Relaxed structures: amorphous Ta50B37Mo13

A learned potential made each cell by melting and quenching, and DFT then relaxed it at 0 K.

A cell of the glass, with its volume free (B37Mo13Ta49), relaxed in r2SCAN:
99
Lattice="10.9905 0 0 0 10.9905 0 0 0 10.9905" pbc="T T T"
Ta 8.597 9.97 0.065
B 9.4 2.818 0.337
B 7.012 8.213 0.325
Mo 0.442 9.579 0.291
Ta 9.063 7.139 0.57
Ta 4.128 1.261 0.92
B 0.161 2.771 0.931
Ta 7.926 4.485 0.986
Mo 5.78 9.95 0.966
B 3.253 3.392 1.097
Ta 7.463 1.308 1.17
Ta 0.806 7.193 1.466
Ta 2.909 9.662 1.452
B 10.18 5.413 1.827
B 9.964 8.81 1.793
Ta 1.3 1.135 1.96
Mo 3.603 7.021 2.067
Mo 9.797 0.054 2.231
Ta 5.054 4.264 2.186
Ta 1.513 4.533 2.188
Ta 6.593 6.854 2.194
B 7.071 2.939 2.517
Ta 9.652 3.079 2.593
B 4.548 10.957 2.812
Ta 7.927 9.27 2.912
B 6.223 10.843 3.097
Ta 9.418 6.659 3.478
B 3.517 5.345 3.602
Ta 4.965 8.819 3.623
Mo 5.375 1.94 3.732
Ta 2.937 2.855 3.69
B 5.099 6.118 3.726
Ta 0.202 9.26 3.75
B 2.538 8.589 3.782
Ta 7.847 1.188 4.046
Ta 7.369 4.375 4.1
Mo 1.18 6.704 4.116
Ta 2.793 10.952 4.339
Ta 10.831 1.117 4.497
B 9.204 10.389 4.618
Ta 0.281 3.9 4.705
B 2.408 4.947 4.795
B 9.134 8.595 4.771
B 9.097 2.806 5.048
Ta 7.002 7.008 5.043
B 10.508 5.889 5.316
Ta 3.642 7.061 5.32
Ta 4.844 4.422 5.414
Mo 5.401 10.872 5.416
B 1.656 2.062 5.501
B 2.344 3.668 5.931
B 5.422 8.612 5.968
B 10.227 9.812 5.99
Mo 3.716 1.909 6.297
B 6.868 5.118 6.327
Ta 7.685 9.411 6.291
Mo 6.867 2.629 6.367
Mo 1.57 8.649 6.401
Ta 9.16 4.605 6.533
Ta 1.219 5.727 6.745
Ta 9.878 7.501 6.672
Ta 9.111 0.995 6.76
Ta 1.151 0.224 6.868
B 3.83 8.755 6.918
B 3.342 10.465 6.922
B 6.91 0.387 7.17
B 7.802 6.462 7.175
B 5.416 1.086 7.42
Ta 0.857 2.908 7.641
Ta 5.58 6.912 7.6
B 5.139 2.66 8.052
Ta 3.416 4.237 8.052
Ta 5.349 9.84 8.211
Mo 6.552 4.373 8.381
B 10.675 4.883 8.438
Ta 10.147 9.81 8.45
B 7.78 10.48 8.382
B 10.567 1.147 8.454
Ta 2.938 7.03 8.454
Ta 3.539 1.17 8.905
B 1.397 4.957 9.035
B 1.168 0.817 9.13
Ta 9.032 3.023 9.071
Ta 7.669 8.233 9.054
Ta 2.35 9.629 9.099
Ta 8.671 5.774 9.179
B 4.652 5.63 9.345
Ta 6.615 1.284 9.396
Ta 0.34 7.208 9.414
Ta 1.879 2.839 10.372
Ta 4.925 3.431 10.352
Ta 4.674 8.063 10.424
B 4.285 10.399 10.36
Mo 10.471 1.105 10.612
B 1.952 0.423 10.755
Ta 10.744 4.709 10.812
Mo 6.262 6.032 10.777
B 2.327 7.862 10.788
Ta 2.909 5.498 10.888

A cell of the glass, with its volume free (B37Mo13Ta51), relaxed in r2SCAN:
101
Lattice="11.1006 0 0 0 11.1006 0 0 0 11.1006" pbc="T T T"
Ta 9.733 7.966 0.148
Ta 3.609 10.756 0.074
Ta 4.301 2.511 0.253
Mo 6.943 4.703 0.347
B 8.744 5.983 0.341
B 8.59 0.45 0.469
Ta 10.789 1.253 0.692
B 2.269 1.639 0.692
B 0.97 7.74 0.888
B 9.738 10.268 0.944
B 0.233 3.498 1.13
B 1.613 0.143 1.247
Ta 7.588 9.536 1.199
Ta 7.556 2.439 1.447
Ta 2.672 6.106 1.468
Ta 10.981 5.744 1.593
B 8.726 4.723 1.675
Ta 5.14 8.483 1.882
Ta 5.292 5.668 2.138
Ta 2.233 9.242 2.127
Ta 7.996 6.936 2.299
Ta 2.007 3.459 2.466
Mo 10.295 8.731 2.629
Mo 9.92 3.081 2.683
Ta 5.846 0.256 2.782
Ta 8.778 0.398 2.903
Ta 3.176 0.942 2.896
B 1.151 7.311 2.872
Ta 5.189 3.127 3.12
B 4.148 9.839 3.44
Ta 0.512 0.485 3.462
B 3.595 4.928 3.529
B 0.228 4.423 3.591
B 7.253 2.021 3.848
B 6.177 6.961 3.791
Mo 3.583 7.405 3.829
Ta 7.523 4.545 3.903
Ta 7.408 9.065 4.045
Ta 10.165 6.206 4.193
B 2.651 10.142 4.209
B 9.837 4.021 4.569
B 4.92 1.466 4.714
Ta 1.779 5.664 4.66
Ta 1.039 8.619 4.826
B 4.242 10.995 4.794
B 9.667 8.187 5.017
Ta 0.689 2.838 5.157
B 5.669 7.696 5.24
Ta 9.849 10.37 5.154
Mo 9.042 2.127 5.323
Ta 3.39 3.169 5.292
Ta 4.914 5.539 5.387
Mo 6.775 0.03 5.547
Mo 7.818 6.858 5.551
Ta 1.913 0.243 6.013
Ta 6.389 2.907 5.988
Ta 4.044 9.11 6.018
B 10.789 0.978 6.185
B 6.387 8.908 6.228
B 6.928 5.097 6.38
Mo 9.182 4.679 6.497
Mo 4.29 0.931 6.969
Ta 10.912 7.126 6.954
B 1.737 8.839 6.971
B 2.235 2.342 7.119
Ta 8.526 8.85 7.107
Ta 1.57 4.564 7.389
Ta 8.743 0.564 7.489
Mo 2.861 6.941 7.538
B 8.384 2.814 7.572
Ta 5.899 7.059 7.661
Mo 10.83 2.537 7.773
Ta 0.082 10.24 7.776
Mo 6.358 1.586 8.344
Ta 4.078 3.313 8.386
B 10.613 4.976 8.365
Ta 3.017 9.951 8.515
B 9.162 4.041 8.609
Ta 6.888 4.36 8.568
B 1.253 8.362 8.618
Ta 5.894 9.846 8.563
B 7.511 8.23 8.916
Ta 8.888 6.43 9.028
B 10.501 8.333 8.961
B 4.341 0.853 9.305
Ta 1.979 1.338 9.267
B 2.683 5.48 9.251
B 10.665 0.703 9.372
Ta 8.909 10.111 9.736
Ta 8.64 2.047 9.853
B 11.045 2.312 9.897
Ta 0.727 6.5 9.887
B 6.37 2.837 10.293
Ta 4.68 5.253 10.272
Ta 3.322 7.895 10.328
Ta 1.672 3.779 10.59
Ta 0.766 9.729 10.634
Ta 6.626 7.378 10.728
Mo 9.892 4.135 10.768
B 5.362 9.289 10.83
Ta 6.299 0.496 10.871

A cell of the glass, with its volume free (B37Mo13Ta49), relaxed in r2SCAN:
99
Lattice="10.9839 0 0 0 10.9839 0 0 0 10.9839" pbc="T T T"
Ta 3.791 7.556 0.001
Ta 7.911 6.019 0.058
B 8.92 8.119 0.05
Ta 1.699 9.672 0.303
Mo 10.853 1.335 0.38
B 1.557 3.023 0.384
Ta 2.138 5.298 0.42
Mo 6.524 1.944 0.796
B 9.255 4.463 1.213
Ta 5.271 4.755 1.196
B 1.715 7.522 1.186
B 5.2 9.292 1.228
Ta 7.251 10.005 1.242
B 7.48 3.993 1.307
Ta 10.48 6.638 1.259
Ta 9.875 9.782 1.453
B 8.287 7.684 1.669
Ta 2.414 1.384 1.916
Mo 6.014 7.367 1.862
Ta 8.943 2.254 2.019
B 4.613 2.593 2.015
Ta 0.226 3.799 2.35
Ta 3.313 9.063 2.324
B 1.077 10.661 2.286
B 4.103 6.458 2.35
Ta 5.033 0.477 2.599
Mo 3.03 3.994 2.69
Ta 8.188 5.546 2.97
B 9.401 7.761 2.995
B 5.725 9.282 3.035
Ta 1.982 6.245 3.09
Ta 0.653 8.631 3.07
Ta 6.554 3.05 3.384
Mo 7.733 0.196 3.665
B 9.488 9.291 3.801
Ta 10.587 0.419 3.917
Ta 5.444 5.391 4.083
Ta 7.428 8.265 4.286
Ta 2.323 10.601 4.429
B 0.744 4.523 4.514
Ta 10.595 6.444 4.55
Ta 4.292 7.785 4.474
Ta 4.135 2.492 4.688
Ta 9.542 3.301 4.904
B 1.76 7.697 4.933
Ta 1.314 2.465 5.112
Ta 5.135 10.484 5.115
B 8.936 9.912 5.25
B 7.416 4.059 5.259
Ta 2.659 5.386 5.695
Mo 0.032 9.126 5.715
Ta 6.913 1.702 5.882
B 7.333 10.228 5.899
B 3.112 1.045 5.996
Ta 8.131 6.09 6.036
B 5.698 6.545 6.013
B 0.94 7.139 6.536
B 3.398 10.449 6.644
Ta 5.509 4.192 6.724
Ta 9.387 0.567 6.757
Ta 0.056 4.866 6.815
B 10.211 7.167 6.796
Mo 2.757 8.392 6.772
Ta 5.601 8.666 6.979
Ta 1.278 0.219 7.062
B 4.339 6.511 7.207
Ta 8.479 8.622 7.248
Ta 2.684 3.146 7.542
Ta 8.37 3.825 7.554
Ta 4.41 1.103 7.85
B 6.454 2.388 8.091
Mo 6.672 10.952 8.07
Ta 10.94 2.519 8.179
Ta 6.58 6.434 8.326
Ta 0.447 9.017 8.415
B 4.814 3.134 8.643
Ta 1.953 6.254 8.565
B 4.222 7.508 8.627
Mo 3.42 9.609 8.882
B 10.585 0.427 8.967
Ta 9.997 6.786 9.126
Mo 4.132 5.162 9.279
Mo 8.473 1.786 9.37
B 8.092 7.8 9.478
B 5.93 1.655 9.656
B 1.899 3.74 9.668
Ta 8.825 9.993 9.661
Ta 1.905 1.109 9.757
Ta 6.526 4.027 9.801
Mo 6.184 8.737 9.956
B 6.867 0.173 10.282
Ta 10.567 4.161 10.33
B 10.899 10.347 10.314
B 5.728 6.369 10.51
B 1.104 7.396 10.482
B 10.652 8.569 10.605
Mo 3.846 2.801 10.717
Ta 4.505 10.949 10.808
B 8.452 3.424 10.958

A cell of the glass, with its volume free (B37Mo13Ta51), relaxed in r2SCAN:
101
Lattice="11.0797 0 0 0 11.0797 0 0 0 11.0797" pbc="T T T"
B 5.309 1.159 0.045
Ta 3.073 1.107 0.563
Ta 11.024 7.534 0.644
B 9.841 0.591 0.682
Mo 7.416 0.528 0.856
Ta 9.579 4.594 0.892
Ta 0.506 2.428 1.007
Ta 3.008 4.436 1.083
Ta 2.95 8.966 1.136
B 9.213 2.194 1.167
B 1.923 6.502 1.158
B 3.636 6.723 1.239
B 7.342 7.807 1.497
Ta 0.598 10.408 1.486
B 6.621 9.542 1.584
Ta 8.984 9.384 1.836
Ta 5.033 2.897 1.937
B 9.017 6.934 1.956
Mo 7.099 5.65 2.111
B 4.72 5.679 2.25
Mo 0.829 4.898 2.425
Mo 5.258 7.984 2.42
B 2.476 2.602 2.465
Ta 4.777 10.961 2.486
B 1.527 1.154 2.619
Mo 7.837 3.034 2.602
B 10.119 3.226 2.75
B 6.395 1.422 2.801
B 1.713 8.961 3.028
Ta 9.911 0.914 3.051
Ta 2.782 6.794 3.325
Mo 10.921 7.835 3.288
B 3.39 9.128 3.455
Ta 9.723 5.291 3.836
Ta 7.256 10.675 3.775
Ta 3.421 4.098 3.975
Ta 7.84 7.607 3.99
B 7.517 4.573 4.148
Ta 0.754 2.697 4.307
Mo 1.323 10.831 4.281
Mo 3.491 1.521 4.541
Ta 5.591 5.716 4.529
B 3.739 10.407 4.628
Ta 9.826 9.784 4.726
B 1.402 4.863 4.76
Ta 6.12 2.671 4.868
Ta 9.071 2.799 5.022
B 0.728 6.469 4.962
Ta 4.997 8.522 4.972
Ta 1.925 8.555 5.344
B 10.762 0.833 5.488
B 7.57 9.407 5.664
Mo 2.908 6.131 5.901
Ta 9.898 7.369 6.016
B 1.432 1.052 6.103
Ta 7.916 5.061 6.301
Ta 5.733 10.997 6.37
Ta 8.564 0.51 6.458
B 4.779 2.032 6.608
Ta 2.579 3.021 6.644
Ta 10.995 4.82 6.566
B 0.928 7.031 6.8
Ta 6.837 7.538 6.775
Mo 3.108 10.542 6.765
Ta 4.87 4.487 7.128
B 9.066 3.299 7.216
Ta 0.312 10.19 7.283
Ta 10.934 2.107 7.54
Mo 8.751 9.147 7.72
Ta 6.841 2.623 7.843
B 2.05 8.072 7.769
B 1.903 0.978 7.935
B 8.754 6.689 8.011
Ta 2.164 5.619 8.189
Ta 4.5 7.895 8.175
B 4.762 10.176 8.409
B 9.645 0.157 8.46
Ta 4.386 1.229 8.797
Ta 6.639 5.719 8.825
Ta 10.959 7.44 8.841
Ta 9.377 4.599 8.988
Ta 7.006 10.748 9.039
B 4.305 5.767 9.201
Mo 2.602 10.022 9.299
Ta 2.093 2.858 9.483
B 6.606 8.26 9.542
Ta 0.481 0.592 9.885
Ta 8.928 1.821 9.859
B 10.907 3.016 9.881
B 6.519 1.745 9.98
B 3.054 4.92 10.031
Ta 4.852 3.562 10.093
Ta 2.604 7.36 10.162
Ta 9.628 9.801 10.266
Ta 0.757 5.099 10.508
B 0.889 9.185 10.487
Ta 8.467 6.96 10.612
Mo 5.084 9.856 10.708
Ta 7.281 3.854 11.005
B 7.366 9.153 11.001
Ta 5.476 6.77 11.071

A cell of the glass, with its volume free (B37Mo13Ta49), relaxed in r2SCAN:
99
Lattice="10.9906 0 0 0 10.9906 0 0 0 10.9906" pbc="T T T"
B 7.17 3.162 0.046
B 10.384 10.87 0.002
Ta 6.107 8.584 0.127
Mo 9.433 4.005 0.241
Mo 10.801 8.651 0.178
Ta 3.942 10.905 0.397
Mo 1.49 0.091 0.763
B 2.211 6.807 0.806
Ta 5.004 3.329 1.006
Ta 2.326 4.569 1.001
Ta 4.583 6.437 0.976
Ta 8.952 6.913 0.963
Ta 8.498 10.008 1.26
B 4.311 8.903 1.564
Ta 10.488 1.696 1.697
B 0.448 6.766 1.698
B 5.064 1.217 1.936
Ta 7.202 5.009 2.096
Ta 1.882 8.594 2.117
B 10.773 10.204 2.052
Ta 7.562 2.028 2.286
Mo 10.424 4.844 2.421
B 2.811 6.443 2.406
Ta 2.591 2.095 2.475
Ta 6.056 10.364 2.691
B 5.94 3.532 2.946
B 1.664 4.054 3.098
B 8.79 6.252 3.172
Ta 7.052 7.757 3.199
Ta 10.045 8.27 3.193
Ta 3.498 10.544 3.266
Ta 4.171 4.932 3.491
Ta 4.14 7.817 3.706
B 7.989 9.69 3.83
Ta 1.071 10.884 3.927
Ta 4.829 1.986 4.046
Ta 9.525 0.375 4.081
Ta 1.274 6.076 4.09
B 7.533 5.919 4.408
B 2.191 8.636 4.447
Mo 0.36 2.867 4.456
B 2.524 3.794 4.599
Ta 6.728 3.82 4.878
B 5.023 10.897 4.891
Ta 9.544 5.268 5.104
Mo 7.158 0.709 5.174
Mo 6.175 9.22 5.613
Ta 5.54 6.542 5.672
Ta 0.275 8.485 5.666
B 7.755 7.056 5.798
Ta 2.502 1.842 5.939
Mo 8.773 9.293 5.936
Ta 8.836 2.57 6.096
B 1.844 4.442 6.103
Ta 3.187 9.766 6.158
Ta 2.87 6.77 6.362
Ta 4.409 4.004 6.459
B 9.024 0.327 6.623
Ta 0.314 0.378 6.738
Ta 4.955 1.065 6.867
B 9.045 6.652 6.941
B 6.644 2.8 7.098
B 4.79 8.211 7.13
Ta 0.079 3.226 7.195
Ta 7.151 5.129 7.343
Ta 0.413 6.074 7.346
B 9.438 4.856 7.447
B 9.857 8.021 7.618
Ta 7.233 0.561 8.05
B 9.515 1.366 8.028
Ta 7.285 8.081 8.046
B 1.794 2.009 8.15
B 3.311 8.458 8.096
B 3.511 2.223 8.196
Mo 1.026 8.603 8.252
Ta 2.344 4.355 8.616
Ta 4.705 6.481 8.728
B 2.298 6.778 8.722
Mo 5.138 9.738 8.74
Ta 2.614 10.931 8.703
Ta 9.586 10.03 8.808
Ta 8.416 3.303 8.885
Ta 5.47 3.223 9.057
B 4.6 1.05 9.214
B 10.574 4.38 9.172
Mo 9.208 6.455 9.228
Ta 0.179 1.714 9.668
B 7.45 9.945 9.808
B 0.681 10.252 9.845
B 4.113 4.741 10.338
Ta 6.776 5.428 10.328
B 2.939 6.114 10.259
B 8.41 8.502 10.269
Mo 2.864 2.373 10.416
Ta 0.557 6.11 10.382
Ta 2.861 8.467 10.383
Mo 8.677 1.229 10.497
B 0.691 3.772 10.599
Ta 6.274 0.819 10.907

A cell of the glass, with its volume free (B37Mo13Ta51), relaxed in r2SCAN:
101
Lattice="11.1042 0 0 0 11.1042 0 0 0 11.1042" pbc="T T T"
Ta 5.623 6.35 0.146
Ta 4.577 9.406 0.305
Ta 1.237 1.58 0.421
B 7.872 7.418 0.5
B 6.42 2.377 0.77
Ta 0.22 7.154 1.012
Mo 7.125 10.985 1.044
B 10.301 4.871 1.141
B 3.547 5.188 1.057
B 7.517 5.904 1.063
Ta 9.294 9.151 1.231
B 2.284 8.552 1.277
Ta 4.393 1.198 1.509
B 11.003 3.298 1.541
Ta 8.162 3.799 1.555
Ta 9.34 1.186 1.757
B 2.104 5.825 1.946
Ta 0.66 10.293 2
Ta 2.343 3.364 2.121
Ta 6.653 8.244 2.086
Ta 4.04 7.142 2.297
B 6.716 5.714 2.521
Mo 8.986 6.374 2.514
B 2.135 0.913 2.567
Ta 5.197 3.947 2.641
B 5.686 10.475 2.638
Ta 3.37 9.987 2.698
Mo 6.589 1.64 3.235
B 8.579 8.355 3.16
Ta 0.228 5.005 3.304
Ta 0.23 1.919 3.538
Ta 1.595 7.704 3.494
B 10.154 10.978 3.528
B 8.729 2.67 3.624
B 5.22 8.992 3.666
Ta 7.815 10.326 3.793
Mo 10.416 8.866 3.991
B 9.145 1.123 4.081
Mo 3.121 4.998 4.163
Ta 3.265 1.903 4.27
Ta 7.519 4.432 4.395
Mo 5.597 6.659 4.437
B 9.489 5.611 4.581
B 1.469 3.49 4.747
Ta 1.723 10.606 4.701
Ta 5.059 10.871 5.001
B 5.285 4.693 5.056
Ta 8.019 7.461 5.091
Mo 3.68 8.121 5.096
B 6.215 8.859 5.106
B 1.914 6.425 5.389
Ta 7.537 1.5 5.731
Ta 9.892 3.408 5.682
Ta 10.085 0.037 5.854
B 0.335 9.154 6.048
B 2.756 3.342 6.071
Ta 10.765 6.808 6.052
B 8.773 5.595 6.174
B 9.618 8.812 6.165
Ta 0.982 1.851 6.315
Ta 5.118 2.867 6.271
B 3.547 9.822 6.548
Ta 3.774 5.558 6.641
Ta 7.682 9.888 6.804
Ta 1.118 4.786 6.996
Ta 6.615 5.461 7.009
B 1.241 10.452 6.988
Mo 3.185 0.891 7.06
Mo 2.012 7.845 7.127
B 7.636 3.341 7.246
Ta 5.487 8.192 7.265
Mo 5.543 0.113 7.623
Ta 8.585 7.381 7.921
B 6.606 2.085 7.977
B 11.026 2.917 8.108
Ta 9.502 4.659 8.14
Ta 8.965 1.602 8.162
Ta 10.501 9.453 8.177
B 4.91 2.287 8.636
Ta 2.577 3.108 8.594
B 2.35 5.647 8.73
Mo 3.033 9.536 8.684
Ta 0.767 0.75 8.883
Mo 4.65 5.386 9.02
B 6.489 6.788 9.011
Ta 0.327 6.854 9.09
B 5.201 9.741 9.274
Ta 7.097 3.659 9.648
B 5.021 7.918 9.557
Ta 3.548 0.668 9.88
Mo 6.241 0.923 10.022
Ta 7.293 8.861 10.006
B 9.958 8.363 10.168
Ta 9.536 11.025 10.367
Ta 10.061 2.999 10.451
Ta 9.114 5.945 10.565
Ta 2.902 7.053 10.58
Ta 1.053 9.446 10.562
B 8.063 1.926 10.939
Ta 4.323 3.346 10.862
Ta 1.249 4.765 10.959
